Relaxed structures from a DFT study of the aqueous cleavage of the Hf-O bond of Hf(OH)3-OHf(OH)3 (a cluster model of HfO2) by HF with H3O⁺; 3 further explicit waters, its parts already together

They can include metastable forms and fragments. Learned potentials proposed many of the starting structures.

The reactants' complex (1 F, 16 H, 2 Hf and 11 O atoms, charge +1, singlet), relaxed in B3LYP-D4 in a continuum of water:
30
pbc="F F F"
O 1.636 2.343 -0.34
Hf 2.074 0.235 0.29
O 3.922 0.37 -0.479
O 2.584 0.746 2.157
O -0.071 0.389 0.702
Hf -1.752 -0.683 -0.048
O -2.344 1.324 -0.565
O -3.566 -1.415 -0.19
O -2.327 -0.45 2.156
F -0.668 2.979 -1.045
O -0.985 -1.096 -1.864
O 1.455 -0.175 -1.882
O -0.657 -2.473 0.663
O 1.803 -1.788 0.561
H 2.275 2.796 -0.912
H 4.192 0.317 -1.405
H 3.18 1.446 2.453
H -3.159 1.503 -1.058
H -4.447 -1.511 0.19
H -1.646 -0.36 2.843
H -1.165 -1.878 -2.405
H 0.695 2.614 -0.643
H 0.359 -2.294 0.651
H -3.048 -0.977 2.537
H -1.614 2.077 -0.787
H 1.532 0.565 -2.503
H -0.283 1.178 1.225
H -0.881 -2.806 1.547
H 2.386 -2.431 0.131
H 0.521 -0.543 -1.978

The products' complex (1 F, 16 H, 2 Hf and 11 O atoms, charge +1, singlet), relaxed in B3LYP-D4 in a continuum of water:
30
pbc="F F F"
O 2.756 -1.156 2.565
Hf 2.062 -1.209 0.355
O 2.575 -3.127 0.422
O 3.8 -0.453 -0.28
O 0.052 -1.649 1.256
Hf -2.251 1.238 -0.274
O -1.907 0.005 1.32
O -1.397 -0.368 -1.582
O -0.319 1.983 -0.408
F -2.964 2.709 0.868
O -4.033 0.576 -0.938
O 1.06 -1.128 -1.423
O -2.482 2.636 -2.112
O 1.416 0.812 1.025
H 2.286 -0.578 3.189
H 2.901 -3.741 1.091
H 4.025 0.469 -0.462
H -0.729 -0.99 1.294
H -1.942 -1.133 -1.82
H 0.721 1.315 0.443
H -4.398 0.469 -1.825
H 2.873 -2.007 3.017
H -1.721 3.037 -2.563
H 0.1 2.29 -1.224
H -2.198 0.201 2.222
H -0.427 -0.677 -1.528
H -0.322 -2.528 1.09
H -3.152 2.456 -2.791
H 2.085 1.452 1.311
H 1.53 -0.906 -2.24

An intermediate (1 F, 16 H, 2 Hf and 11 O atoms, charge +1, singlet), relaxed in B3LYP-D4 in a continuum of water:
30
pbc="F F F"
O -1.441 2.225 0.65
Hf 0.227 1.275 1.309
O 2.128 0.064 1.555
O 0.588 2.317 2.958
O 0.426 0.484 -0.691
Hf 0.613 -1.524 -1.508
O 0.395 -3.32 -2.259
O -0.655 -2.156 0.24
O 1.649 2.826 0.349
F 1.567 -0.745 -3.075
O -1.379 -0.922 -2.368
O -2.907 0.789 -1.098
O 2.225 -1.767 -0.279
O -0.716 -0.361 2.1
H -1.977 -0.275 -1.87
H 2.32 -0.291 2.438
H 1.113 3.067 3.264
H 0.085 -4.165 -2.598
H -0.733 -1.491 1.007
H 2.149 2.581 -0.447
H -1.947 -1.605 -2.757
H -1.891 2.935 1.128
H 2.537 -2.638 0.005
H -3.591 0.338 -0.58
H -1.554 -2.461 0.038
H -2.394 1.332 -0.438
H 0.257 1.151 -1.374
H 2.239 -0.698 0.892
H -1.602 -0.265 2.478
H 2.267 3.3 0.928
